Relaxed structures from a DFT study of an adlayer of atomic H on Ru(10-15)

They can include metastable forms and reference structures, such as a clean host or a free molecule. Learned potentials proposed many of the starting structures, and made any amorphous part.

A slab (HRu80), relaxed in rev-vdW-DF2 with the first 40 atoms held:
81
Lattice="12.5651 0 0 -1.1695 10.7792 0 0 0 22.5" pbc="T T F"
Ru 6.883 0.747 6
Ru 6.591 3.442 6
Ru 6.299 6.136 6
Ru 6.006 8.831 6
Ru 0.308 0.034 6.134
Ru 0.016 2.728 6.134
Ru -0.276 5.423 6.134
Ru -0.569 8.118 6.134
Ru 4.544 1.856 6.804
Ru 4.252 4.551 6.804
Ru 3.96 7.246 6.804
Ru 3.667 9.941 6.804
Ru 10.535 1.143 6.937
Ru 10.242 3.838 6.937
Ru 9.95 6.533 6.937
Ru 9.657 9.227 6.937
Ru 2.498 0.271 7.607
Ru 2.205 2.966 7.607
Ru 1.913 5.661 7.607
Ru 1.621 8.355 7.607
Ru 8.196 2.252 7.741
Ru 7.903 4.947 7.741
Ru 7.611 7.642 7.741
Ru 7.318 10.337 7.741
Ru 0.159 1.381 8.411
Ru -0.134 4.075 8.411
Ru -0.426 6.77 8.411
Ru -0.718 9.465 8.411
Ru 6.149 0.667 8.544
Ru 5.857 3.362 8.544
Ru 5.564 6.057 8.544
Ru 5.272 8.752 8.544
Ru 10.385 2.49 9.214
Ru 10.092 5.185 9.214
Ru 9.8 7.88 9.214
Ru 9.508 10.574 9.214
Ru 3.81 1.777 9.348
Ru 3.518 4.471 9.348
Ru 3.225 7.166 9.348
Ru 2.933 9.861 9.348
Ru 8.35 0.906 10.007
Ru 8.056 3.602 10.006
Ru 7.765 6.296 10.008
Ru 7.471 8.989 10.006
Ru 1.768 0.191 10.115
Ru 1.473 2.885 10.109
Ru 1.184 5.581 10.112
Ru 0.888 8.277 10.109
Ru 6.001 2.016 10.8
Ru 5.709 4.709 10.794
Ru 5.416 7.405 10.794
Ru 5.124 10.099 10.801
Ru 11.967 1.299 10.936
Ru 11.676 3.995 10.936
Ru 11.384 6.688 10.935
Ru 11.092 9.383 10.936
Ru 3.927 0.426 11.646
Ru 3.625 3.127 11.642
Ru 3.042 8.502 11.642
Ru 9.628 2.41 11.739
Ru 9.338 5.104 11.739
Ru 3.345 5.816 11.65
Ru 9.046 7.798 11.739
Ru 8.752 10.491 11.738
Ru 1.58 1.534 12.32
Ru 1.29 4.227 12.319
Ru 0.998 6.925 12.319
Ru 0.705 9.618 12.32
Ru 7.573 0.823 12.479
Ru 7.26 3.521 12.466
Ru 6.965 6.21 12.467
Ru 6.676 8.899 12.466
Ru 11.891 2.656 13.08
Ru 11.598 5.349 13.082
Ru 11.308 8.043 13.081
Ru 11.015 10.737 13.082
Ru 5.311 1.978 13.237
Ru 5.032 4.632 13.227
Ru 4.739 7.335 13.227
Ru 4.442 9.988 13.238
H 6.423 0.697 14.066

A slab (HRu80), relaxed in rev-vdW-DF2 with the first 40 atoms held:
81
Lattice="12.5651 0 0 -1.1695 10.7792 0 0 0 22.5" pbc="T T F"
Ru 6.883 0.747 6
Ru 6.591 3.442 6
Ru 6.299 6.136 6
Ru 6.006 8.831 6
Ru 0.308 0.034 6.134
Ru 0.016 2.728 6.134
Ru -0.276 5.423 6.134
Ru -0.569 8.118 6.134
Ru 4.544 1.856 6.804
Ru 4.252 4.551 6.804
Ru 3.96 7.246 6.804
Ru 3.667 9.941 6.804
Ru 10.535 1.143 6.937
Ru 10.242 3.838 6.937
Ru 9.95 6.533 6.937
Ru 9.657 9.227 6.937
Ru 2.498 0.271 7.607
Ru 2.205 2.966 7.607
Ru 1.913 5.661 7.607
Ru 1.621 8.355 7.607
Ru 8.196 2.252 7.741
Ru 7.903 4.947 7.741
Ru 7.611 7.642 7.741
Ru 7.318 10.337 7.741
Ru 0.159 1.381 8.411
Ru -0.134 4.075 8.411
Ru -0.426 6.77 8.411
Ru -0.718 9.465 8.411
Ru 6.149 0.667 8.544
Ru 5.857 3.362 8.544
Ru 5.564 6.057 8.544
Ru 5.272 8.752 8.544
Ru 10.385 2.49 9.214
Ru 10.092 5.185 9.214
Ru 9.8 7.88 9.214
Ru 9.508 10.574 9.214
Ru 3.81 1.777 9.348
Ru 3.518 4.471 9.348
Ru 3.225 7.166 9.348
Ru 2.933 9.861 9.348
Ru 8.348 0.905 10.011
Ru 8.058 3.601 10.01
Ru 7.764 6.297 10.011
Ru 7.471 8.991 10.007
Ru 1.767 0.193 10.115
Ru 1.474 2.883 10.113
Ru 1.181 5.583 10.113
Ru 0.891 8.273 10.116
Ru 6.002 2.015 10.796
Ru 5.708 4.71 10.796
Ru 5.418 7.405 10.794
Ru 5.123 10.1 10.796
Ru 11.966 1.292 10.927
Ru 11.38 6.694 10.927
Ru 11.091 9.383 10.938
Ru 11.679 3.994 10.953
Ru 3.928 0.424 11.645
Ru 3.635 3.121 11.647
Ru 3.342 5.816 11.647
Ru 3.05 8.513 11.644
Ru 9.628 2.407 11.732
Ru 9.336 5.104 11.731
Ru 9.045 7.796 11.741
Ru 8.752 10.495 11.741
Ru 1.574 1.536 12.326
Ru 1.3 4.23 12.318
Ru 0.99 6.919 12.326
Ru 0.698 9.617 12.322
Ru 7.55 0.82 12.469
Ru 7.255 3.515 12.472
Ru 6.965 6.21 12.469
Ru 6.673 8.904 12.47
Ru 11.905 2.683 13.11
Ru 11.619 5.324 13.111
Ru 11.301 8.041 13.079
Ru 11.009 10.74 13.079
Ru 5.322 1.941 13.23
Ru 5.031 4.636 13.23
Ru 4.737 7.331 13.229
Ru 4.445 10.025 13.231
H 11.403 3.964 14.298

A slab (HRu80), relaxed in rev-vdW-DF2 with the first 40 atoms held:
81
Lattice="12.5651 0 0 -1.1695 10.7792 0 0 0 22.5" pbc="T T F"
Ru 6.883 0.747 6
Ru 6.591 3.442 6
Ru 6.299 6.136 6
Ru 6.006 8.831 6
Ru 0.308 0.034 6.134
Ru 0.016 2.728 6.134
Ru -0.276 5.423 6.134
Ru -0.569 8.118 6.134
Ru 4.544 1.856 6.804
Ru 4.252 4.551 6.804
Ru 3.96 7.246 6.804
Ru 3.667 9.941 6.804
Ru 10.535 1.143 6.937
Ru 10.242 3.838 6.937
Ru 9.95 6.533 6.937
Ru 9.657 9.227 6.937
Ru 2.498 0.271 7.607
Ru 2.205 2.966 7.607
Ru 1.913 5.661 7.607
Ru 1.621 8.355 7.607
Ru 8.196 2.252 7.741
Ru 7.903 4.947 7.741
Ru 7.611 7.642 7.741
Ru 7.318 10.337 7.741
Ru 0.159 1.381 8.411
Ru -0.134 4.075 8.411
Ru -0.426 6.77 8.411
Ru -0.718 9.465 8.411
Ru 6.149 0.667 8.544
Ru 5.857 3.362 8.544
Ru 5.564 6.057 8.544
Ru 5.272 8.752 8.544
Ru 10.385 2.49 9.214
Ru 10.092 5.185 9.214
Ru 9.8 7.88 9.214
Ru 9.508 10.574 9.214
Ru 3.81 1.777 9.348
Ru 3.518 4.471 9.348
Ru 3.225 7.166 9.348
Ru 2.933 9.861 9.348
Ru 8.346 0.903 10.012
Ru 8.052 3.604 10.012
Ru 7.763 6.293 10.01
Ru 7.47 8.993 10.009
Ru 1.766 0.191 10.111
Ru 1.474 2.885 10.116
Ru 1.181 5.581 10.111
Ru 0.892 8.275 10.112
Ru 6.001 2.016 10.793
Ru 5.708 4.709 10.8
Ru 5.415 7.404 10.795
Ru 5.122 10.1 10.801
Ru 11.968 1.3 10.939
Ru 11.675 3.992 10.939
Ru 11.381 6.689 10.932
Ru 11.088 9.382 10.932
Ru 3.925 0.422 11.648
Ru 3.63 3.121 11.648
Ru 3.341 5.82 11.647
Ru 3.051 8.51 11.642
Ru 9.333 5.117 11.736
Ru 9.04 7.797 11.739
Ru 8.751 10.479 11.737
Ru 9.609 2.406 11.772
Ru 1.587 1.523 12.323
Ru 1.292 4.24 12.323
Ru 0.988 6.909 12.321
Ru 0.693 9.63 12.32
Ru 7.536 0.81 12.473
Ru 7.242 3.523 12.473
Ru 6.962 6.21 12.47
Ru 6.671 8.905 12.47
Ru 11.902 2.655 13.083
Ru 11.604 5.364 13.083
Ru 11.301 8.043 13.082
Ru 11.024 10.723 13.083
Ru 5.315 1.94 13.23
Ru 5.02 4.638 13.232
Ru 4.734 7.332 13.231
Ru 4.437 10.022 13.234
H 10.129 2.468 13.485

A slab (HRu80), relaxed in rev-vdW-DF2 with the first 40 atoms held:
81
Lattice="12.5651 0 0 -1.1695 10.7792 0 0 0 22.5" pbc="T T F"
Ru 6.883 0.747 6
Ru 6.591 3.442 6
Ru 6.299 6.136 6
Ru 6.006 8.831 6
Ru 0.308 0.034 6.134
Ru 0.016 2.728 6.134
Ru -0.276 5.423 6.134
Ru -0.569 8.118 6.134
Ru 4.544 1.856 6.804
Ru 4.252 4.551 6.804
Ru 3.96 7.246 6.804
Ru 3.667 9.941 6.804
Ru 10.535 1.143 6.937
Ru 10.242 3.838 6.937
Ru 9.95 6.533 6.937
Ru 9.657 9.227 6.937
Ru 2.498 0.271 7.607
Ru 2.205 2.966 7.607
Ru 1.913 5.661 7.607
Ru 1.621 8.355 7.607
Ru 8.196 2.252 7.741
Ru 7.903 4.947 7.741
Ru 7.611 7.642 7.741
Ru 7.318 10.337 7.741
Ru 0.159 1.381 8.411
Ru -0.134 4.075 8.411
Ru -0.426 6.77 8.411
Ru -0.718 9.465 8.411
Ru 6.149 0.667 8.544
Ru 5.857 3.362 8.544
Ru 5.564 6.057 8.544
Ru 5.272 8.752 8.544
Ru 10.385 2.49 9.214
Ru 10.092 5.185 9.214
Ru 9.8 7.88 9.214
Ru 9.508 10.574 9.214
Ru 3.81 1.777 9.348
Ru 3.518 4.471 9.348
Ru 3.225 7.166 9.348
Ru 2.933 9.861 9.348
Ru 8.348 0.902 10.003
Ru 8.055 3.604 10.003
Ru 7.763 6.295 10.008
Ru 7.47 8.99 10.008
Ru 1.767 0.191 10.113
Ru 1.474 2.886 10.113
Ru 1.184 5.582 10.112
Ru 0.891 8.275 10.112
Ru 6.002 2.015 10.797
Ru 5.705 4.711 10.793
Ru 5.417 7.405 10.795
Ru 5.121 10.098 10.794
Ru 11.968 1.298 10.935
Ru 11.675 3.995 10.935
Ru 11.384 6.688 10.933
Ru 11.09 9.383 10.934
Ru 3.916 0.422 11.639
Ru 3.622 3.123 11.638
Ru 9.637 2.409 11.728
Ru 9.335 5.103 11.741
Ru 3.344 5.813 11.653
Ru 9.042 7.798 11.741
Ru 3.051 8.514 11.652
Ru 8.751 10.492 11.74
Ru 1.579 1.532 12.32
Ru 1.285 4.229 12.321
Ru 0.999 6.923 12.319
Ru 0.7 9.618 12.321
Ru 7.564 0.817 12.484
Ru 7.271 3.523 12.484
Ru 6.963 6.202 12.466
Ru 6.669 8.912 12.466
Ru 11.892 2.655 13.081
Ru 11.592 5.351 13.08
Ru 11.302 8.041 13.08
Ru 11.008 10.736 13.081
Ru 5.306 1.939 13.229
Ru 5.014 4.651 13.232
Ru 4.739 7.331 13.231
Ru 4.433 10.008 13.232
H 7.108 2.138 13.81

A slab (H4Ru80), relaxed in rev-vdW-DF2 with the first 40 atoms held:
84
Lattice="12.5651 0 0 -1.1695 10.7792 0 0 0 22.5" pbc="T T F"
Ru 6.883 0.747 6
Ru 6.591 3.442 6
Ru 6.299 6.136 6
Ru 6.006 8.831 6
Ru 0.308 0.034 6.134
Ru 0.016 2.728 6.134
Ru -0.276 5.423 6.134
Ru -0.569 8.118 6.134
Ru 4.544 1.856 6.804
Ru 4.252 4.551 6.804
Ru 3.96 7.246 6.804
Ru 3.667 9.941 6.804
Ru 10.535 1.143 6.937
Ru 10.242 3.838 6.937
Ru 9.95 6.533 6.937
Ru 9.657 9.227 6.937
Ru 2.498 0.271 7.607
Ru 2.205 2.966 7.607
Ru 1.913 5.661 7.607
Ru 1.621 8.355 7.607
Ru 8.196 2.252 7.741
Ru 7.903 4.947 7.741
Ru 7.611 7.642 7.741
Ru 7.318 10.337 7.741
Ru 0.159 1.381 8.411
Ru -0.134 4.075 8.411
Ru -0.426 6.77 8.411
Ru -0.718 9.465 8.411
Ru 6.149 0.667 8.544
Ru 5.857 3.362 8.544
Ru 5.564 6.057 8.544
Ru 5.272 8.752 8.544
Ru 10.385 2.49 9.214
Ru 10.092 5.185 9.214
Ru 9.8 7.88 9.214
Ru 9.508 10.574 9.214
Ru 3.81 1.777 9.348
Ru 3.518 4.471 9.348
Ru 3.225 7.166 9.348
Ru 2.933 9.861 9.348
Ru 8.35 0.906 10.013
Ru 8.058 3.601 10.005
Ru 7.765 6.296 10.013
Ru 7.474 8.991 10.005
Ru 1.766 0.195 10.119
Ru 1.465 2.882 10.111
Ru 1.181 5.585 10.119
Ru 0.881 8.272 10.111
Ru 6.002 2.017 10.799
Ru 5.708 4.709 10.801
Ru 5.418 7.406 10.799
Ru 5.123 10.098 10.801
Ru 11.96 1.297 10.916
Ru 11.375 6.686 10.916
Ru 11.68 3.995 10.959
Ru 11.096 9.385 10.959
Ru 3.931 0.425 11.646
Ru 3.619 3.121 11.63
Ru 3.346 5.815 11.646
Ru 3.034 8.511 11.63
Ru 9.631 2.408 11.725
Ru 9.339 5.104 11.723
Ru 9.046 7.797 11.726
Ru 8.754 10.494 11.725
Ru 1.571 1.533 12.328
Ru 1.296 4.229 12.32
Ru 0.986 6.923 12.328
Ru 0.711 9.619 12.32
Ru 7.569 0.823 12.478
Ru 7.26 3.515 12.466
Ru 6.984 6.213 12.478
Ru 6.675 8.905 12.466
Ru 11.907 2.676 13.112
Ru 11.618 5.33 13.116
Ru 11.32 8.066 13.111
Ru 11.031 10.72 13.115
Ru 5.311 1.985 13.236
Ru 5.03 4.592 13.238
Ru 4.726 7.375 13.235
Ru 4.445 9.982 13.238
H 6.389 0.693 14.071
H 5.807 6.083 14.073
H 11.383 3.96 14.281
H 10.794 9.349 14.279

A slab (H4Ru80), relaxed in rev-vdW-DF2 with the first 40 atoms held:
84
Lattice="12.5651 0 0 -1.1695 10.7792 0 0 0 22.5" pbc="T T F"
Ru 6.883 0.747 6
Ru 6.591 3.442 6
Ru 6.299 6.136 6
Ru 6.006 8.831 6
Ru 0.308 0.034 6.134
Ru 0.016 2.728 6.134
Ru -0.276 5.423 6.134
Ru -0.569 8.118 6.134
Ru 4.544 1.856 6.804
Ru 4.252 4.551 6.804
Ru 3.96 7.246 6.804
Ru 3.667 9.941 6.804
Ru 10.535 1.143 6.937
Ru 10.242 3.838 6.937
Ru 9.95 6.533 6.937
Ru 9.657 9.227 6.937
Ru 2.498 0.271 7.607
Ru 2.205 2.966 7.607
Ru 1.913 5.661 7.607
Ru 1.621 8.355 7.607
Ru 8.196 2.252 7.741
Ru 7.903 4.947 7.741
Ru 7.611 7.642 7.741
Ru 7.318 10.337 7.741
Ru 0.159 1.381 8.411
Ru -0.134 4.075 8.411
Ru -0.426 6.77 8.411
Ru -0.718 9.465 8.411
Ru 6.149 0.667 8.544
Ru 5.857 3.362 8.544
Ru 5.564 6.057 8.544
Ru 5.272 8.752 8.544
Ru 10.385 2.49 9.214
Ru 10.092 5.185 9.214
Ru 9.8 7.88 9.214
Ru 9.508 10.574 9.214
Ru 3.81 1.777 9.348
Ru 3.518 4.471 9.348
Ru 3.225 7.166 9.348
Ru 2.933 9.861 9.348
Ru 8.353 0.907 10.009
Ru 8.056 3.601 10.008
Ru 7.768 6.296 10.009
Ru 7.472 8.991 10.009
Ru 1.766 0.188 10.12
Ru 1.465 2.888 10.11
Ru 1.182 5.577 10.12
Ru 0.881 8.278 10.11
Ru 6 2.017 10.8
Ru 5.71 4.709 10.799
Ru 5.415 7.406 10.8
Ru 5.125 10.098 10.799
Ru 11.669 3.993 10.916
Ru 11.085 9.383 10.916
Ru 11.971 1.298 10.959
Ru 11.386 6.688 10.958
Ru 3.93 0.428 11.646
Ru 3.62 3.118 11.631
Ru 3.345 5.818 11.646
Ru 3.035 8.507 11.631
Ru 9.631 2.413 11.724
Ru 9.339 5.099 11.724
Ru 9.046 7.802 11.724
Ru 8.755 10.489 11.724
Ru 1.587 1.536 12.321
Ru 1.281 4.226 12.327
Ru 1.002 6.925 12.321
Ru 0.696 9.616 12.327
Ru 7.566 0.822 12.48
Ru 7.263 3.516 12.462
Ru 6.982 6.211 12.48
Ru 6.678 8.905 12.462
Ru 11.912 2.636 13.113
Ru 11.613 5.369 13.115
Ru 11.327 8.026 13.113
Ru 11.029 10.758 13.115
Ru 5.312 1.984 13.237
Ru 5.028 4.592 13.235
Ru 4.727 7.374 13.237
Ru 4.443 9.981 13.235
H 6.399 0.694 14.069
H 5.818 6.084 14.067
H 11.672 1.267 14.279
H 11.088 6.657 14.279

A slab (H8Ru80), relaxed in rev-vdW-DF2 with the first 40 atoms held:
88
Lattice="12.5651 0 0 -1.1695 10.7792 0 0 0 22.5" pbc="T T F"
Ru 6.883 0.747 6
Ru 6.591 3.442 6
Ru 6.299 6.136 6
Ru 6.006 8.831 6
Ru 0.308 0.034 6.134
Ru 0.016 2.728 6.134
Ru -0.276 5.423 6.134
Ru -0.569 8.118 6.134
Ru 4.544 1.856 6.804
Ru 4.252 4.551 6.804
Ru 3.96 7.246 6.804
Ru 3.667 9.941 6.804
Ru 10.535 1.143 6.937
Ru 10.242 3.838 6.937
Ru 9.95 6.533 6.937
Ru 9.657 9.227 6.937
Ru 2.498 0.271 7.607
Ru 2.205 2.966 7.607
Ru 1.913 5.661 7.607
Ru 1.621 8.355 7.607
Ru 8.196 2.252 7.741
Ru 7.903 4.947 7.741
Ru 7.611 7.642 7.741
Ru 7.318 10.337 7.741
Ru 0.159 1.381 8.411
Ru -0.134 4.075 8.411
Ru -0.426 6.77 8.411
Ru -0.718 9.465 8.411
Ru 6.149 0.667 8.544
Ru 5.857 3.362 8.544
Ru 5.564 6.057 8.544
Ru 5.272 8.752 8.544
Ru 10.385 2.49 9.214
Ru 10.092 5.185 9.214
Ru 9.8 7.88 9.214
Ru 9.508 10.574 9.214
Ru 3.81 1.777 9.348
Ru 3.518 4.471 9.348
Ru 3.225 7.166 9.348
Ru 2.933 9.861 9.348
Ru 8.355 0.907 10.01
Ru 8.062 3.602 10.01
Ru 7.77 6.296 10.01
Ru 7.477 8.991 10.01
Ru 1.758 0.191 10.117
Ru 1.466 2.885 10.117
Ru 1.173 5.58 10.117
Ru 0.881 8.275 10.117
Ru 6.003 2.015 10.8
Ru 5.711 4.71 10.801
Ru 5.418 7.405 10.801
Ru 5.126 10.1 10.801
Ru 11.968 1.298 10.936
Ru 11.676 3.993 10.936
Ru 11.384 6.688 10.935
Ru 11.091 9.383 10.936
Ru 3.919 0.425 11.633
Ru 3.626 3.12 11.633
Ru 3.334 5.815 11.633
Ru 3.041 8.51 11.632
Ru 9.63 2.408 11.712
Ru 9.338 5.103 11.712
Ru 9.046 7.798 11.712
Ru 8.753 10.493 11.712
Ru 1.583 1.534 12.327
Ru 1.29 4.229 12.328
Ru 0.998 6.924 12.327
Ru 0.706 9.618 12.328
Ru 7.574 0.823 12.472
Ru 7.282 3.518 12.471
Ru 6.99 6.213 12.471
Ru 6.698 8.907 12.471
Ru 11.923 2.656 13.137
Ru 11.63 5.351 13.137
Ru 11.338 8.046 13.137
Ru 11.046 10.741 13.138
Ru 5.306 1.94 13.234
Ru 5.014 4.634 13.235
Ru 4.722 7.33 13.235
Ru 4.429 10.025 13.235
H 6.397 0.693 14.086
H 6.102 3.389 14.087
H 5.808 6.084 14.088
H 5.516 8.777 14.087
H 11.622 1.261 14.248
H 11.325 3.956 14.246
H 11.035 6.651 14.247
H 10.743 9.342 14.246

A slab (H8Ru80), relaxed in rev-vdW-DF2 with the first 40 atoms held:
88
Lattice="12.5651 0 0 -1.1695 10.7792 0 0 0 22.5" pbc="T T F"
Ru 6.883 0.747 6
Ru 6.591 3.442 6
Ru 6.299 6.136 6
Ru 6.006 8.831 6
Ru 0.308 0.034 6.134
Ru 0.016 2.728 6.134
Ru -0.276 5.423 6.134
Ru -0.569 8.118 6.134
Ru 4.544 1.856 6.804
Ru 4.252 4.551 6.804
Ru 3.96 7.246 6.804
Ru 3.667 9.941 6.804
Ru 10.535 1.143 6.937
Ru 10.242 3.838 6.937
Ru 9.95 6.533 6.937
Ru 9.657 9.227 6.937
Ru 2.498 0.271 7.607
Ru 2.205 2.966 7.607
Ru 1.913 5.661 7.607
Ru 1.621 8.355 7.607
Ru 8.196 2.252 7.741
Ru 7.903 4.947 7.741
Ru 7.611 7.642 7.741
Ru 7.318 10.337 7.741
Ru 0.159 1.381 8.411
Ru -0.134 4.075 8.411
Ru -0.426 6.77 8.411
Ru -0.718 9.465 8.411
Ru 6.149 0.667 8.544
Ru 5.857 3.362 8.544
Ru 5.564 6.057 8.544
Ru 5.272 8.752 8.544
Ru 10.385 2.49 9.214
Ru 10.092 5.185 9.214
Ru 9.8 7.88 9.214
Ru 9.508 10.574 9.214
Ru 3.81 1.777 9.348
Ru 3.518 4.471 9.348
Ru 3.225 7.166 9.348
Ru 2.933 9.861 9.348
Ru 8.355 0.904 10.017
Ru 8.056 3.603 10.01
Ru 7.769 6.295 10.012
Ru 7.476 8.994 10.013
Ru 1.755 0.187 10.112
Ru 1.465 2.885 10.121
Ru 1.171 5.578 10.117
Ru 0.883 8.274 10.116
Ru 6.002 2.016 10.797
Ru 5.708 4.71 10.807
Ru 5.417 7.405 10.802
Ru 5.126 10.101 10.806
Ru 11.672 3.995 10.919
Ru 11.386 6.683 10.946
Ru 11.085 9.378 10.925
Ru 11.973 1.308 10.955
Ru 3.918 0.422 11.634
Ru 3.623 3.122 11.633
Ru 3.33 5.816 11.634
Ru 3.04 8.508 11.629
Ru 9.615 2.415 11.747
Ru 9.333 5.117 11.717
Ru 9.04 7.801 11.713
Ru 8.755 10.482 11.719
Ru 1.602 1.519 12.327
Ru 1.28 4.23 12.335
Ru 0.991 6.912 12.327
Ru 0.702 9.628 12.323
Ru 7.563 0.812 12.476
Ru 7.27 3.527 12.475
Ru 6.984 6.211 12.475
Ru 6.695 8.909 12.474
Ru 11.91 2.639 13.118
Ru 11.614 5.377 13.111
Ru 11.333 8.061 13.14
Ru 11.071 10.716 13.142
Ru 5.302 1.941 13.234
Ru 5.005 4.635 13.239
Ru 4.717 7.332 13.236
Ru 4.423 10.021 13.239
H 10.113 2.663 13.448
H 6.367 0.691 14.103
H 6.092 3.389 14.096
H 5.787 6.083 14.1
H 5.503 8.775 14.101
H 11.036 6.666 14.247
H 11.886 1.276 14.304
H 10.77 9.348 14.285

A slab (H8Ru80), relaxed in rev-vdW-DF2 with the first 40 atoms held:
88
Lattice="12.5651 0 0 -1.1695 10.7792 0 0 0 22.5" pbc="T T F"
Ru 6.883 0.747 6
Ru 6.591 3.442 6
Ru 6.299 6.136 6
Ru 6.006 8.831 6
Ru 0.308 0.034 6.134
Ru 0.016 2.728 6.134
Ru -0.276 5.423 6.134
Ru -0.569 8.118 6.134
Ru 4.544 1.856 6.804
Ru 4.252 4.551 6.804
Ru 3.96 7.246 6.804
Ru 3.667 9.941 6.804
Ru 10.535 1.143 6.937
Ru 10.242 3.838 6.937
Ru 9.95 6.533 6.937
Ru 9.657 9.227 6.937
Ru 2.498 0.271 7.607
Ru 2.205 2.966 7.607
Ru 1.913 5.661 7.607
Ru 1.621 8.355 7.607
Ru 8.196 2.252 7.741
Ru 7.903 4.947 7.741
Ru 7.611 7.642 7.741
Ru 7.318 10.337 7.741
Ru 0.159 1.381 8.411
Ru -0.134 4.075 8.411
Ru -0.426 6.77 8.411
Ru -0.718 9.465 8.411
Ru 6.149 0.667 8.544
Ru 5.857 3.362 8.544
Ru 5.564 6.057 8.544
Ru 5.272 8.752 8.544
Ru 10.385 2.49 9.214
Ru 10.092 5.185 9.214
Ru 9.8 7.88 9.214
Ru 9.508 10.574 9.214
Ru 3.81 1.777 9.348
Ru 3.518 4.471 9.348
Ru 3.225 7.166 9.348
Ru 2.933 9.861 9.348
Ru 8.353 0.907 10.006
Ru 8.062 3.6 10.01
Ru 7.768 6.296 10.009
Ru 7.476 8.993 10.01
Ru 1.758 0.192 10.113
Ru 1.47 2.886 10.119
Ru 1.169 5.58 10.12
Ru 0.881 8.273 10.12
Ru 6.003 2.014 10.796
Ru 5.71 4.711 10.804
Ru 5.42 7.404 10.808
Ru 5.125 10.1 10.797
Ru 11.969 1.299 10.937
Ru 11.674 3.991 10.935
Ru 11.379 6.688 10.932
Ru 11.088 9.383 10.934
Ru 3.917 0.42 11.63
Ru 3.635 3.118 11.644
Ru 3.333 5.798 11.631
Ru 3.043 8.536 11.639
Ru 9.633 2.406 11.711
Ru 9.337 5.101 11.711
Ru 9.045 7.799 11.71
Ru 8.753 10.497 11.711
Ru 1.584 1.535 12.328
Ru 1.28 4.217 12.33
Ru 0.974 6.921 12.349
Ru 0.691 9.627 12.328
Ru 7.553 0.818 12.46
Ru 7.278 3.51 12.473
Ru 7.002 6.21 12.473
Ru 6.701 8.92 12.475
H 2.815 7.129 13.003
Ru 11.919 2.656 13.14
Ru 11.618 5.344 13.136
Ru 11.322 8.05 13.138
Ru 11.04 10.741 13.136
Ru 5.318 1.902 13.228
Ru 5.031 4.627 13.247
Ru 4.452 10.082 13.238
Ru 4.748 7.327 13.259
H 6.11 3.357 14.089
H 5.844 6.105 14.095
H 5.529 8.79 14.084
H 11.3 3.948 14.245
H 11.008 6.645 14.235
H 10.705 9.347 14.24
H 11.621 1.259 14.25

A slab (H12Ru80), relaxed in rev-vdW-DF2 with the first 40 atoms held:
92
Lattice="12.5651 0 0 -1.1695 10.7792 0 0 0 22.5" pbc="T T F"
Ru 6.883 0.747 6
Ru 6.591 3.442 6
Ru 6.299 6.136 6
Ru 6.006 8.831 6
Ru 0.308 0.034 6.134
Ru 0.016 2.728 6.134
Ru -0.276 5.423 6.134
Ru -0.569 8.118 6.134
Ru 4.544 1.856 6.804
Ru 4.252 4.551 6.804
Ru 3.96 7.246 6.804
Ru 3.667 9.941 6.804
Ru 10.535 1.143 6.937
Ru 10.242 3.838 6.937
Ru 9.95 6.533 6.937
Ru 9.657 9.227 6.937
Ru 2.498 0.271 7.607
Ru 2.205 2.966 7.607
Ru 1.913 5.661 7.607
Ru 1.621 8.355 7.607
Ru 8.196 2.252 7.741
Ru 7.903 4.947 7.741
Ru 7.611 7.642 7.741
Ru 7.318 10.337 7.741
Ru 0.159 1.381 8.411
Ru -0.134 4.075 8.411
Ru -0.426 6.77 8.411
Ru -0.718 9.465 8.411
Ru 6.149 0.667 8.544
Ru 5.857 3.362 8.544
Ru 5.564 6.057 8.544
Ru 5.272 8.752 8.544
Ru 10.385 2.49 9.214
Ru 10.092 5.185 9.214
Ru 9.8 7.88 9.214
Ru 9.508 10.574 9.214
Ru 3.81 1.777 9.348
Ru 3.518 4.471 9.348
Ru 3.225 7.166 9.348
Ru 2.933 9.861 9.348
Ru 8.348 0.905 10.016
Ru 8.053 3.6 10.02
Ru 7.763 6.295 10.016
Ru 7.468 8.99 10.02
Ru 1.76 0.191 10.108
Ru 1.465 2.885 10.122
Ru 1.175 5.58 10.108
Ru 0.88 8.274 10.122
Ru 5.997 2.014 10.779
Ru 5.694 4.708 10.771
Ru 5.412 7.404 10.779
Ru 5.109 10.098 10.771
Ru 11.966 1.3 10.936
Ru 11.673 3.99 10.937
Ru 11.381 6.69 10.936
Ru 11.088 9.38 10.937
Ru 3.937 0.426 11.627
Ru 3.665 3.125 11.643
Ru 3.353 5.816 11.627
Ru 3.08 8.515 11.643
Ru 9.632 2.407 11.73
Ru 9.335 5.103 11.71
Ru 9.047 7.796 11.73
Ru 8.751 10.492 11.71
Ru 1.567 1.493 12.357
Ru 1.269 4.265 12.355
Ru 0.982 6.883 12.357
Ru 0.684 9.654 12.355
Ru 7.551 0.812 12.478
Ru 7.263 3.523 12.481
Ru 6.966 6.202 12.479
Ru 6.678 8.913 12.481
Ru 11.905 2.655 13.145
H 2.483 2.996 13.081
Ru 11.61 5.347 13.133
Ru 11.321 8.045 13.145
H 1.899 8.386 13.081
Ru 11.025 10.736 13.133
H 8.535 2.287 13.231
H 7.949 7.677 13.231
Ru 5.312 1.927 13.28
Ru 5.026 4.649 13.277
Ru 4.728 7.316 13.28
Ru 4.441 10.039 13.278
H 11.541 1.252 14.223
H 11.255 3.946 14.229
H 10.959 6.642 14.224
H 10.673 9.335 14.23
H 5.338 3.303 14.439
H 4.752 8.692 14.44
H 5.591 0.612 14.474
H 5.005 6.001 14.474
